Relaxed structures: Fm-3m NaCl(100) on P63/mmc WSe2(0001)

3 cells of NaCl(100) on 5 of WSe2(0001), with [001] along [1-100]; the film is strained by +2.9% and −0.9% in the plane and −0.1% along its normal. The learned potential PET-MAD placed the film on the substrate, for up to three pairs of terminations. DFT then relaxed up to 6 Å on each side of the interface, with the rest of the substrate held and the rest of the film rigid, and the same atoms of each slab alone.

The interface (21 Cl, 21 Na, 40 Se and 20 W atoms), relaxed in r2SCAN+rVV10:
102
Lattice="0 5.7146 0 -8.2483 -2.8573 0 0 0 57.6" pbc="T T F"
Se -6.592 -1.912 7.25
Se -8.242 0.946 7.25
Se -4.942 0.946 7.25
Se -1.643 0.946 7.25
Se -3.293 3.803 7.25
W -8.245 -0.959 8.914
W -4.945 -0.959 8.914
W -6.595 1.898 8.914
W -3.296 1.898 8.914
W -1.646 4.755 8.914
Se -6.595 -1.912 10.574
Se -8.245 0.945 10.574
Se -4.945 0.945 10.574
Se -1.646 0.945 10.574
Se -3.296 3.802 10.574
Se -4.949 -0.952 13.89
Se -6.599 1.905 13.89
Se -3.299 1.905 13.89
Se 0 1.905 13.89
Se -1.65 4.762 13.89
W -6.599 -1.905 15.556
W -4.949 0.952 15.556
W -1.65 0.952 15.556
W -3.299 3.81 15.556
W 0 3.81 15.556
Se -4.949 -0.952 17.223
Se -6.599 1.905 17.223
Se -3.299 1.905 17.223
Se 0 1.905 17.223
Se -1.65 4.762 17.223
Se -6.599 -1.905 20.432
Se -4.949 0.952 20.432
Se -1.65 0.952 20.432
Se -3.299 3.81 20.432
Se 0 3.81 20.432
W -4.949 -0.952 22.098
W -6.599 1.905 22.098
W -3.299 1.905 22.098
W 0 1.905 22.098
W -1.65 4.762 22.098
Se -6.599 -1.905 23.764
Se -4.949 0.952 23.764
Se -1.65 0.952 23.764
Se -3.299 3.81 23.764
Se 0 3.81 23.764
Se -4.969 -1.002 27.036
Se -6.617 1.856 27.036
Se -3.322 1.86 27.034
Se -0.017 1.861 27.034
Se -1.669 4.718 27.035
W -6.619 -1.954 28.702
W -4.968 0.902 28.703
W -1.669 0.912 28.695
W -3.319 3.764 28.701
W -0.019 3.765 28.701
Se -4.971 -1.007 30.367
Se -6.616 1.852 30.368
Se -3.32 1.858 30.366
Se -0.019 1.86 30.366
Se -1.669 4.725 30.362
Cl -7.273 -2.47 33.678
Na -7.269 0.383 33.721
Cl -4.519 0.397 33.676
Na -4.522 3.245 33.722
Cl -1.771 3.211 33.662
Na -1.772 0.36 33.75
Na -1.773 3.222 36.449
Na -7.27 -2.481 36.454
Cl -7.274 0.375 36.465
Na -4.524 0.378 36.453
Cl -1.773 0.365 36.474
Cl -4.519 3.235 36.466
Cl -7.272 -2.487 39.238
Na -7.272 0.37 39.238
Cl -4.523 0.37 39.238
Na -1.773 0.37 39.238
Na -4.523 3.227 39.238
Cl -1.773 3.227 39.238
Na -7.272 -2.487 42.01
Cl -7.272 0.37 42.01
Na -4.523 0.37 42.01
Cl -1.773 0.37 42.01
Cl -4.523 3.227 42.01
Na -1.773 3.227 42.01
Cl -7.272 -2.487 44.782
Na -7.272 0.37 44.782
Cl -4.523 0.37 44.782
Na -1.773 0.37 44.782
Na -4.523 3.227 44.782
Cl -1.773 3.227 44.782
Cl -7.268 0.369 47.542
Cl -1.769 0.369 47.542
Cl -4.519 3.226 47.542
Na -7.261 -2.48 47.573
Na -4.511 0.377 47.573
Na -1.762 3.235 47.573
Na -7.268 0.372 50.273
Na -1.769 0.372 50.273
Na -4.518 3.23 50.273
Cl -7.268 -2.488 50.377
Cl -4.519 0.369 50.377
Cl -1.769 3.227 50.377

The strained slab of Fm-3m NaCl(100) alone (21 Cl and 21 Na atoms), relaxed in r2SCAN+rVV10:
42
Lattice="0 5.7146 0 -8.2483 -2.8573 0 0 0 30.24" pbc="T T F"
Cl -7.272 -2.499 6.755
Cl -4.524 0.358 6.757
Cl -1.774 3.217 6.756
Na -7.272 0.359 6.862
Na -1.773 0.363 6.862
Na -4.522 3.222 6.862
Na -7.274 -2.496 9.55
Cl -7.274 0.358 9.586
Na -4.523 0.36 9.551
Cl -1.776 0.36 9.586
Cl -4.525 3.216 9.586
Na -1.775 3.217 9.553
Cl -7.275 -2.499 12.346
Na -7.275 0.358 12.346
Cl -4.526 0.358 12.346
Na -1.776 0.358 12.346
Na -4.526 3.216 12.346
Cl -1.776 3.216 12.346
Na -7.275 -2.499 15.118
Cl -7.275 0.358 15.118
Na -4.526 0.358 15.118
Cl -1.776 0.358 15.118
Cl -4.526 3.216 15.118
Na -1.776 3.216 15.118
Cl -7.275 -2.499 17.89
Na -7.275 0.358 17.89
Cl -4.526 0.358 17.89
Na -1.776 0.358 17.89
Na -4.526 3.216 17.89
Cl -1.776 3.216 17.89
Na -7.263 -2.491 20.681
Cl -7.271 0.357 20.65
Na -4.514 0.366 20.681
Cl -1.772 0.357 20.65
Cl -4.521 3.215 20.65
Na -1.764 3.223 20.681
Na -7.271 0.361 23.381
Na -1.772 0.361 23.381
Na -4.521 3.218 23.381
Cl -7.271 -2.499 23.485
Cl -4.521 0.358 23.485
Cl -1.772 3.215 23.485
